Relaxed structures from a DFT study of O on As's site at the Ga core of the 30° Shockley partial in GaAs (F-43m)

They can include metastable forms and reference structures, such as a clean host or a free molecule. Learned potentials proposed many of the starting structures, and made any amorphous part.

The defect in the dipole's cell (As287Ga288O, charge -1), relaxed in r2SCAN:
576
Lattice="21.4436 -19.6645 0.9696 20.3312 19.6645 -0.8532 0 0 16.0337" pbc="T T T"
As 12.491 9.404 -0.357
Ga 28.724 10.229 -0.289
As 17.194 6.129 -0.18
Ga 26.445 6.952 -0.191
As 19.488 9.394 -0.159
As 26.426 9.396 -0.202
Ga 14.822 10.219 -0.235
Ga 21.803 10.211 -0.151
As 14.846 12.685 -0.213
As 21.922 2.85 -0.07
Ga 17.259 3.675 -0.116
Ga 24.221 3.677 -0.096
As 24.148 6.126 -0.144
Ga 19.512 6.941 -0.146
As 21.808 12.664 -0.116
Ga 17.181 13.487 -0.132
Ga 24.12 13.485 -0.141
As 17.237 15.943 -0.051
As 24.143 15.935 -0.065
Ga 15.21 0.4 0.041
Ga 22.042 0.397 0.043
Ga 19.568 16.776 -0.019
As 12.963 -0.465 0.124
Ga 30.822 3.913 0.081
Ga 26.865 -2.859 0.24
Ga 12.99 -2.926 0.271
As 29.296 -6.931 0.407
As 31.648 -3.573 0.401
Ga 10.739 -6.302 0.451
Ga 31.621 -6.063 0.497
As 10.758 -3.898 0.466
As 8.399 -7.006 0.6
Ga 6.115 -2.895 0.742
Ga 34 -2.814 0.866
As 6.157 -0.432 0.94
Ga 3.913 0.425 0.986
As 41.177 -0.423 1.095
Ga 38.899 0.412 1.15
As 4.218 2.874 1.216
As 34.154 -0.372 1.282
Ga 6.595 3.653 1.315
As 6.64 6.123 1.391
Ga 34.499 3.765 1.468
As 34.525 6.195 1.533
Ga 8.984 6.917 1.568
Ga 11.324 10.25 1.62
As 11.43 2.791 1.697
As 32.217 2.958 1.712
As 13.688 6.122 1.726
Ga 29.879 7.027 1.717
As 29.893 9.451 1.699
As 9.584 -0.638 1.834
Ga 13.744 3.659 1.804
As 27.603 6.146 1.811
Ga 16.013 6.943 1.808
As 15.997 9.403 1.785
As 22.963 9.393 1.85
Ga 18.322 10.211 1.843
Ga 25.27 10.215 1.814
As 25.27 12.66 1.843
As 18.444 2.856 1.911
As 25.346 2.851 1.935
Ga 20.749 3.673 1.924
Ga 27.617 3.697 1.921
As 20.681 6.125 1.868
Ga 22.989 6.943 1.863
As 18.335 12.668 1.875
Ga 20.656 13.487 1.897
As 30.02 -0.422 1.977
Ga 25.517 0.398 2.025
As 20.698 15.941 1.976
Ga 23.015 16.775 1.963
As 16.329 -0.424 2.074
As 23.22 -0.423 2.056
Ga 11.783 0.368 2.083
Ga 18.607 0.405 2.052
As 18.66 -16.785 2.155
Ga 20.998 -15.96 2.153
As 21.092 -13.506 2.242
As 21.048 -3.688 2.189
Ga 16.425 -2.878 2.196
Ga 23.358 -2.875 2.195
Ga 16.503 -12.666 2.302
Ga 23.421 -12.691 2.264
As 16.503 -10.22 2.325
As 23.445 -10.233 2.289
Ga 18.814 -9.407 2.284
Ga 25.774 -9.425 2.345
As 18.793 -6.956 2.267
As 25.766 -6.965 2.312
Ga 14.174 -6.17 2.327
Ga 21.104 -6.141 2.255
As 14.142 -3.722 2.275
As 28.047 -3.685 2.291
Ga 30.368 -2.839 2.331
Ga 11.896 -9.469 2.439
As 11.892 -7.045 2.446
Ga 28.09 -6.143 2.385
Ga 9.587 -3.03 2.431
Ga 32.155 0.601 2.399
As 30.447 -10.264 2.489
As 32.79 -6.934 2.537
Ga 7.245 -6.184 2.626
As 7.26 -3.748 2.696
Ga 35.132 -6.155 2.758
As 35.19 -3.697 2.844
Ga 37.544 -2.895 2.938
Ga 7.492 0.342 2.911
As 2.776 -0.425 2.965
Ga 0.51 0.418 3.022
As 37.778 -0.441 3.146
Ga 35.502 0.359 3.24
As 7.809 2.789 3.307
As 35.606 2.852 3.422
Ga 10.186 3.563 3.642
As 10.164 6.059 3.6
Ga 33.379 7.006 3.562
Ga 31.063 3.852 3.724
As 31.051 6.264 3.693
Ga 12.488 6.925 3.703
As 12.492 9.403 3.651
Ga 28.73 10.245 3.73
As 14.948 2.851 3.847
As 17.195 6.13 3.83
Ga 26.45 6.965 3.826
As 19.491 9.394 3.85
As 26.43 9.408 3.809
Ga 14.823 10.216 3.779
As 14.845 12.68 3.807
As 21.909 2.851 3.948
As 28.829 2.86 3.87
Ga 17.261 3.675 3.897
Ga 24.199 3.677 3.938
As 24.152 6.129 3.869
Ga 19.514 6.94 3.867
Ga 21.807 10.213 3.86
As 21.814 12.665 3.89
Ga 17.178 13.485 3.884
Ga 24.128 13.491 3.865
As 24.167 15.94 3.932
Ga 15.138 0.4 4.045
Ga 28.901 0.375 4.004
As 17.233 15.94 3.974
Ga 19.563 16.773 3.999
As 12.868 -0.44 4.133
As 19.765 -0.417 4.071
As 26.621 -0.427 4.073
Ga 22.058 0.399 4.054
As 22.155 -16.784 4.151
Ga 17.571 -15.964 4.209
Ga 24.504 -15.963 4.188
As 17.58 -3.688 4.212
As 24.53 -3.696 4.225
Ga 19.879 -2.869 4.184
As 17.638 -13.507 4.288
As 24.579 -13.505 4.27
Ga 19.951 -12.684 4.259
As 19.966 -10.228 4.287
Ga 15.353 -9.404 4.342
Ga 22.284 -9.415 4.291
As 15.33 -6.96 4.332
As 22.267 -6.959 4.271
Ga 24.587 -6.151 4.301
Ga 17.633 -6.138 4.272
Ga 12.961 -2.896 4.261
Ga 26.846 -2.874 4.262
Ga 26.924 -12.713 4.356
As 13.05 -10.231 4.435
As 26.951 -10.243 4.362
As 29.296 -6.942 4.414
Ga 10.722 -6.206 4.441
As 10.701 -3.78 4.449
As 31.656 -3.59 4.407
Ga 29.284 -9.42 4.468
Ga 31.625 -6.076 4.506
As 8.403 -6.986 4.607
Ga 6.146 -2.874 4.74
Ga 34.037 -2.854 4.851
As 6.263 -0.425 4.91
Ga 3.995 0.404 4.946
Ga 32.252 0.637 4.881
As 41.144 -0.427 5.135
Ga 38.863 0.409 5.199
As 4.231 2.862 5.209
As 34.377 -0.437 5.271
Ga 6.617 3.613 5.314
Ga 34.514 3.762 5.447
As 6.65 6.096 5.39
As 34.539 6.198 5.533
As 32.237 2.969 5.637
Ga 8.988 6.908 5.569
Ga 11.324 10.246 5.629
As 9.438 -0.583 5.686
As 11.421 2.778 5.715
As 13.685 6.121 5.735
Ga 29.894 7.03 5.721
As 29.894 9.458 5.719
Ga 13.725 3.655 5.814
As 27.617 6.147 5.814
Ga 16.009 6.941 5.818
As 15.998 9.401 5.796
Ga 25.275 10.217 5.829
As 18.444 2.859 5.928
As 25.375 2.856 5.939
Ga 20.754 3.672 5.95
Ga 27.661 3.694 5.86
As 20.685 6.125 5.881
Ga 22.994 6.943 5.877
As 22.967 9.394 5.862
Ga 18.324 10.209 5.851
As 18.343 12.664 5.882
As 25.273 12.663 5.853
Ga 20.663 13.487 5.903
As 30.241 -0.356 5.964
As 20.716 15.941 5.98
Ga 23.036 16.778 5.96
As 16.299 -0.415 6.073
As 23.195 -0.424 6.086
Ga 11.61 0.324 6.11
Ga 18.588 0.407 6.057
Ga 25.481 0.402 6.064
As 18.714 -16.791 6.195
Ga 21.034 -15.961 6.178
As 21.041 -3.687 6.206
Ga 16.404 -2.866 6.205
Ga 23.35 -2.875 6.21
As 21.103 -13.504 6.255
Ga 16.51 -12.659 6.307
Ga 23.427 -12.685 6.275
As 16.507 -10.213 6.338
As 23.452 -10.227 6.299
Ga 18.816 -9.4 6.297
As 18.79 -6.95 6.282
As 25.777 -6.956 6.319
Ga 14.16 -6.14 6.336
Ga 21.101 -6.139 6.269
As 14.114 -3.693 6.278
As 28.074 -3.665 6.295
Ga 30.397 -2.794 6.326
Ga 11.881 -9.42 6.448
Ga 25.782 -9.418 6.351
As 11.868 -6.988 6.443
Ga 28.104 -6.129 6.389
As 30.448 -10.272 6.496
Ga 9.543 -2.867 6.455
As 32.787 -6.938 6.55
Ga 7.248 -6.174 6.64
As 7.261 -3.742 6.707
Ga 35.127 -6.155 6.777
As 35.174 -3.695 6.874
As 2.835 -0.423 6.941
Ga 37.527 -2.886 6.957
Ga 7.608 0.317 6.994
Ga 0.565 0.415 7.011
As 37.705 -0.425 7.2
Ga 35.419 0.439 7.321
As 7.803 2.792 7.337
As 35.618 2.898 7.426
Ga 10.168 3.578 7.639
Ga 31.074 3.765 7.646
As 10.165 6.07 7.61
Ga 33.382 7.008 7.558
As 31.076 6.202 7.676
Ga 12.488 6.931 7.711
As 12.493 9.409 7.662
Ga 28.739 10.235 7.75
As 17.192 6.13 7.839
Ga 26.467 6.949 7.831
As 26.438 9.399 7.821
Ga 14.825 10.219 7.789
As 14.851 12.683 7.818
Ga 29.004 0.441 7.932
As 14.935 2.851 7.855
As 28.826 2.888 7.859
Ga 17.246 3.674 7.906
As 24.164 6.127 7.883
Ga 19.509 6.942 7.875
As 19.489 9.396 7.86
Ga 21.805 10.216 7.868
As 21.814 12.669 7.9
Ga 17.186 13.485 7.888
Ga 24.127 13.496 7.871
As 24.165 15.945 7.944
As 26.708 -0.41 8.046
As 21.94 2.855 7.967
Ga 24.251 3.676 7.956
As 17.25 15.939 7.971
Ga 19.583 16.773 8.002
As 12.833 -0.428 8.135
As 19.736 -0.412 8.09
Ga 15.104 0.398 8.052
Ga 22.035 0.402 8.077
As 22.187 -16.787 8.169
Ga 17.594 -15.956 8.221
Ga 24.527 -15.966 8.19
As 17.562 -3.68 8.223
As 24.545 -3.686 8.23
Ga 19.866 -2.865 8.196
As 17.644 -13.5 8.295
As 24.589 -13.507 8.275
Ga 19.958 -12.681 8.268
Ga 26.932 -12.714 8.349
As 19.974 -10.225 8.294
Ga 15.343 -9.395 8.349
Ga 22.291 -9.41 8.299
As 22.276 -6.954 8.278
As 15.315 -6.948 8.341
Ga 17.621 -6.131 8.283
Ga 24.596 -6.143 8.306
Ga 12.935 -2.876 8.277
Ga 26.862 -2.861 8.26
As 13.036 -10.213 8.44
As 26.954 -10.243 8.365
As 29.294 -6.942 8.422
Ga 10.705 -6.163 8.45
As 10.669 -3.739 8.449
As 31.641 -3.59 8.413
Ga 29.285 -9.42 8.473
Ga 31.621 -6.074 8.516
As 8.403 -6.993 8.621
Ga 6.143 -2.873 8.745
Ga 33.997 -2.821 8.869
As 6.257 -0.417 8.93
Ga 3.993 0.412 8.957
As 41.208 -0.428 9.128
Ga 38.929 0.408 9.176
As 4.234 2.87 9.223
As 34.174 -0.378 9.283
Ga 6.608 3.65 9.31
As 6.646 6.123 9.399
Ga 34.524 3.753 9.452
As 34.536 6.194 9.535
As 32.225 3.021 9.62
Ga 8.989 6.92 9.576
Ga 11.326 10.256 9.64
As 11.412 2.789 9.717
As 13.684 6.124 9.743
Ga 29.938 6.956 9.726
As 29.91 9.408 9.73
As 9.43 -0.558 9.802
Ga 13.717 3.658 9.82
As 27.64 6.136 9.83
Ga 16.008 6.942 9.826
As 15.998 9.403 9.806
Ga 25.271 10.217 9.828
As 18.432 2.855 9.931
Ga 20.743 3.669 9.946
Ga 27.766 3.687 9.925
As 20.679 6.123 9.886
Ga 22.989 6.943 9.879
As 22.963 9.393 9.867
Ga 18.323 10.215 9.86
As 18.342 12.671 9.895
As 25.269 12.662 9.858
Ga 20.664 13.492 9.913
As 30.049 -0.406 9.994
Ga 25.545 0.407 10.047
As 25.451 2.862 9.966
As 20.718 15.947 9.996
Ga 23.042 16.782 9.974
As 16.244 -0.413 10.101
As 23.242 -0.414 10.077
Ga 11.603 0.342 10.127
Ga 18.546 0.403 10.075
As 18.723 -16.792 10.209
Ga 21.042 -15.962 10.188
As 21.053 -3.682 10.206
Ga 16.384 -2.864 10.219
Ga 23.365 -2.868 10.214
As 21.106 -13.506 10.264
Ga 16.506 -12.66 10.309
Ga 23.432 -12.689 10.281
As 16.51 -10.214 10.337
As 23.453 -10.23 10.308
Ga 18.819 -9.4 10.299
As 25.772 -6.96 10.327
As 18.796 -6.949 10.282
Ga 14.145 -6.135 10.35
Ga 21.108 -6.135 10.273
As 14.089 -3.687 10.294
As 28.056 -3.677 10.306
Ga 30.375 -2.823 10.339
Ga 32.174 0.687 10.283
Ga 25.781 -9.421 10.355
Ga 28.096 -6.136 10.398
As 30.45 -10.26 10.507
Ga 11.868 -9.395 10.455
As 11.84 -6.949 10.466
Ga 9.528 -2.853 10.472
As 32.79 -6.926 10.56
Ga 7.242 -6.177 10.64
As 7.259 -3.747 10.709
Ga 35.13 -6.138 10.781
As 35.18 -3.673 10.868
Ga 37.545 -2.898 10.953
As 2.861 -0.417 10.976
Ga 0.571 0.414 11.045
Ga 7.562 0.376 10.966
As 37.791 -0.446 11.16
Ga 35.521 0.358 11.24
As 7.778 2.829 11.339
As 35.611 2.839 11.412
Ga 10.151 3.58 11.633
As 10.162 6.072 11.62
Ga 33.388 7.027 11.551
As 31.108 6.181 11.744
Ga 12.487 6.927 11.72
As 12.493 9.407 11.671
Ga 28.74 10.233 11.735
Ga 31.308 3.744 11.771
As 17.187 6.123 11.847
Ga 26.457 6.962 11.821
As 26.434 9.407 11.821
Ga 14.822 10.223 11.797
As 14.845 12.689 11.824
As 14.923 2.845 11.863
As 28.985 2.867 11.936
Ga 17.243 3.666 11.914
Ga 24.228 3.673 11.933
As 24.159 6.126 11.88
Ga 19.506 6.938 11.881
As 19.488 9.393 11.866
Ga 21.804 10.215 11.874
As 21.816 12.669 11.908
Ga 17.18 13.49 11.901
Ga 24.131 13.493 11.88
Ga 28.961 0.39 12.047
As 21.927 2.853 11.956
As 17.234 15.946 11.992
As 24.174 15.947 11.958
Ga 19.567 16.776 12.013
As 19.76 -0.418 12.07
As 26.67 -0.412 12.091
Ga 15.048 0.395 12.1
Ga 22.056 0.4 12.058
As 22.183 -16.786 12.186
Ga 17.577 -15.963 12.229
Ga 24.524 -15.965 12.2
As 17.573 -3.688 12.217
As 24.548 -3.688 12.241
Ga 19.874 -2.869 12.195
As 12.74 -0.435 12.202
As 17.635 -13.51 12.298
As 24.589 -13.504 12.287
Ga 19.952 -12.686 12.275
As 19.969 -10.23 12.301
Ga 22.288 -9.412 12.307
As 15.326 -6.959 12.335
As 22.275 -6.957 12.286
Ga 17.629 -6.139 12.284
Ga 24.597 -6.143 12.316
Ga 12.927 -2.879 12.309
Ga 26.866 -2.858 12.281
Ga 26.928 -12.697 12.358
As 13.048 -10.212 12.424
As 26.955 -10.228 12.375
Ga 15.354 -9.403 12.35
As 29.3 -6.927 12.431
As 31.649 -3.564 12.421
Ga 29.288 -9.408 12.484
Ga 10.678 -6.127 12.492
Ga 31.626 -6.058 12.527
As 10.63 -3.669 12.508
As 8.392 -6.992 12.624
Ga 32.335 0.949 12.746
Ga 6.164 -2.901 12.754
Ga 34.004 -2.791 12.86
As 6.344 -0.439 12.934
Ga 4.053 0.413 12.988
As 41.157 -0.422 13.142
O 32.498 2.932 13.091
Ga 38.867 0.412 13.212
As 4.239 2.874 13.234
As 34.336 -0.35 13.276
Ga 34.287 3.631 13.34
Ga 6.596 3.681 13.317
As 6.643 6.143 13.408
As 34.466 6.099 13.517
Ga 8.988 6.925 13.586
Ga 11.327 10.256 13.646
As 11.377 2.775 13.735
Ga 29.884 7.007 13.7
As 29.897 9.438 13.727
Ga 13.712 3.636 13.832
Ga 27.679 3.709 13.839
As 13.673 6.106 13.754
As 27.607 6.152 13.825
Ga 16.002 6.931 13.834
As 15.994 9.394 13.81
Ga 25.267 10.208 13.836
As 18.442 2.854 13.933
As 25.393 2.855 13.94
Ga 20.749 3.67 13.947
As 20.681 6.123 13.891
Ga 22.989 6.941 13.881
As 22.96 9.391 13.874
Ga 18.321 10.207 13.866
As 18.341 12.663 13.899
As 25.261 12.653 13.873
Ga 20.662 13.488 13.92
As 30.367 -0.2 14
As 20.712 15.943 13.998
Ga 23.032 16.78 13.98
As 16.312 -0.426 14.069
As 23.202 -0.426 14.087
Ga 18.597 0.403 14.057
Ga 25.49 0.399 14.064
As 18.698 -16.789 14.221
Ga 21.028 -15.959 14.2
As 21.043 -3.695 14.212
Ga 16.412 -2.877 14.217
Ga 23.354 -2.879 14.22
As 21.103 -13.502 14.272
Ga 16.463 -12.725 14.313
Ga 23.432 -12.681 14.29
As 16.482 -10.262 14.342
As 23.459 -10.22 14.315
Ga 18.797 -9.429 14.307
As 18.784 -6.972 14.288
As 25.795 -6.933 14.336
Ga 14.166 -6.162 14.347
Ga 21.097 -6.151 14.28
As 14.124 -3.715 14.284
As 28.12 -3.608 14.313
Ga 30.454 -2.687 14.347
Ga 11.614 0.36 14.268
Ga 11.884 -9.441 14.442
Ga 25.79 -9.402 14.368
As 11.871 -7.009 14.436
Ga 28.127 -6.089 14.407
As 30.45 -10.258 14.515
As 32.788 -6.926 14.566
Ga 9.534 -3.003 14.631
Ga 7.236 -6.205 14.655
As 7.231 -3.771 14.745
Ga 35.123 -6.127 14.784
As 35.158 -3.657 14.876
Ga 37.515 -2.874 14.969
As 2.843 -0.418 14.96
Ga 0.563 0.416 15.023
Ga 7.344 0.408 15.031
As 37.682 -0.412 15.207
As 9.524 -0.623 15.302
Ga 35.389 0.441 15.345
As 7.755 2.839 15.341
As 35.448 2.901 15.392
As 10.154 6.071 15.631
Ga 33.407 6.974 15.56
Ga 10.151 3.582 15.664
As 31.064 6.246 15.695
Ga 12.485 6.924 15.73
Ga 29.003 0.42 15.946
As 14.949 2.844 15.869
As 28.713 2.867 15.899
As 19.751 -0.421 16.086
As 26.697 -0.407 16.058
As 22.178 -16.786 16.189
Ga 17.483 -15.962 16.2
Ga 24.519 -15.962 16.212
As 17.577 -3.697 16.227
As 24.546 -3.687 16.244
Ga 19.875 -2.873 16.204
As 17.615 -13.511 16.308
As 24.586 -13.504 16.294
Ga 19.94 -12.69 16.279
As 19.962 -10.234 16.308
Ga 22.284 -9.415 16.313
As 15.326 -6.976 16.345
As 22.273 -6.958 16.292
Ga 17.628 -6.149 16.292
Ga 24.595 -6.144 16.321
Ga 26.926 -12.702 16.375
As 13.039 -10.251 16.433
As 26.952 -10.233 16.387
Ga 15.346 -9.424 16.357
Ga 29.285 -9.411 16.491
